Relaxed surfaces of Cu4Si4As4S3Se (Pm)

Miller indices refer to the conventional cell with roughly a = 7.6 Å, b = 7.6 Å, c = 5.5 Å, beta = 90.0°. A slab's termination, or an adsorbate's site, needn't be the most stable one. Unless it was free, the lattice is the bulk crystal's, which may come from another functional.

A (100) slab (8 As, 8 Cu, 6 S, 2 Se and 8 Si atoms), relaxed in r2SCAN with the first 16 atoms held:
32
Lattice="5.4238 0 0 0 7.5729 0 0 0 27.4683" pbc="T T F"
Si 2.999 0 10.887
As 1.55 1.903 10.94
Si 3.03 3.786 10.92
As 1.55 5.67 10.94
Se 4.123 0 12.833
Cu 0.06 1.991 12.786
S 4.074 3.786 12.771
Cu 0.06 5.581 12.786
Cu 2.708 3.786 14.636
Cu 2.614 0 14.723
S 1.381 1.914 14.663
S 1.381 5.659 14.663
As 4.259 0 16.447
Si 0.299 1.903 16.486
As 4.254 3.786 16.456
Si 0.299 5.67 16.486
S 1.317 1.895 7.038
S 1.317 5.678 7.038
Cu 2.394 0 7.514
Cu 2.397 3.786 7.526
As 4.286 0 8.884
Si 0.328 1.898 8.895
As 4.284 3.786 8.903
Si 0.328 5.675 8.895
Si 3.048 0 18.514
As 1.575 1.891 18.487
Si 3.038 3.786 18.5
As 1.575 5.682 18.487
Cu 5.158 1.933 19.896
Cu 5.158 5.64 19.896
S 4.011 3.786 20.359
Se 3.99 0 20.563
